Relaxed structures from a DFT study of the aqueous oxidation of the Si-Si bond of Si(SiH3)2(OH)-SiH3 (a cluster model of silicon) by H2SO5; 3 further explicit waters, its parts already together

They can include metastable forms and fragments. Learned potentials proposed many of the starting structures.

The reactants' complex (18 H, 9 O, 1 S and 4 Si atoms, singlet), relaxed in B3LYP-D4 in a continuum of water:
32
pbc="F F F"
O -0.829 -0.596 0.512
Si -1.543 -0.722 -1.016
Si -2.871 1.195 -1.306
Si -2.859 -2.671 -1.102
Si 0.082 -0.791 -2.718
O 2.976 0.414 -0.415
O 2.912 0.237 1.016
S 2.73 -1.363 1.401
O 2.593 -1.21 2.841
O 3.929 -2.037 0.959
O 1.525 -1.824 0.721
O -0.245 1.628 1.644
O 1.146 2.424 -0.433
O 1.207 1.087 3.659
H -0.542 0.732 1.251
H -3.61 1.073 -2.59
H -2.018 2.412 -1.356
H -3.851 1.343 -0.197
H -3.913 -2.642 -0.054
H -2.017 -3.879 -0.888
H -3.511 -2.775 -2.434
H 0.862 0.473 -2.768
H -0.622 -0.965 -4.017
H 1.021 -1.928 -2.531
H 2.277 1.113 -0.529
H 0.016 -1.097 0.651
H 0.323 2.035 0.916
H 0.351 1.423 2.469
H 1.584 3.291 -0.404
H 0.546 2.462 -1.197
H 0.667 0.908 4.445
H 1.684 0.249 3.468

The products' complex (18 H, 9 O, 1 S and 4 Si atoms, singlet), relaxed in B3LYP-D4 in a continuum of water:
32
pbc="F F F"
O -1.181 -0.126 0.91
Si -1.374 -0.474 -0.7
Si -3.606 0.053 -1.234
Si -0.73 -2.691 -1.155
Si -0.411 1.723 -2.707
O -0.337 0.513 -1.566
O 2.697 -1.77 1.094
S 1.888 -1.715 2.464
O 2.399 -2.841 3.214
O 0.468 -1.83 2.12
O 2.195 -0.412 3.078
O -0.481 2.394 1.631
O 2.233 0.358 -0.464
O 1.96 1.805 1.692
H -0.867 1.506 1.419
H -3.808 0.043 -2.706
H -3.976 1.392 -0.703
H -4.493 -0.97 -0.62
H 0.746 -2.836 -1.074
H -1.165 -3.038 -2.534
H -1.373 -3.634 -0.204
H 0.689 2.669 -2.421
H -1.726 2.399 -2.606
H -0.246 1.137 -4.056
H 1.369 0.37 -0.933
H -0.545 -0.693 1.422
H 0.95 2.097 1.705
H -0.845 2.648 2.493
H 2.917 0.505 -1.137
H 2.484 -0.998 0.488
H 2.042 1.011 2.311
H 2.128 1.406 0.779

An intermediate (18 H, 9 O, 1 S and 4 Si atoms, singlet), relaxed in B3LYP-D4 in a continuum of water:
32
pbc="F F F"
O -1.036 -1.205 -0.872
Si 0.456 -1.01 0.079
Si 0.806 -3.418 0.151
Si 0.286 -0.748 2.413
Si 2.499 -0.609 -1.046
O 0.139 0.891 -0.215
O -1.098 1.403 0.404
S -2.087 2.022 -0.754
O -2.323 0.91 -1.679
O -3.225 2.399 0.052
O -1.375 3.125 -1.381
O -2.387 -3.329 -1.075
O 1.671 2.665 0.742
O 0.417 4.692 0
H -1.584 -2.08 -0.961
H -0.098 -4.138 1.098
H 0.689 -4.127 -1.159
H 2.193 -3.678 0.643
H 0.606 0.62 2.906
H 1.21 -1.71 3.075
H -1.095 -1.086 2.858
H 2.807 0.795 -1.424
H 2.505 -1.432 -2.287
H 3.593 -1.104 -0.168
H 1.093 1.891 0.351
H -1.554 -0.423 -1.237
H -2.281 -3.747 -1.945
H -3.337 -3.137 -0.998
H 1.664 2.57 1.712
H 1.17 3.565 0.49
H -0.009 5.176 0.726
H -0.315 4.258 -0.499
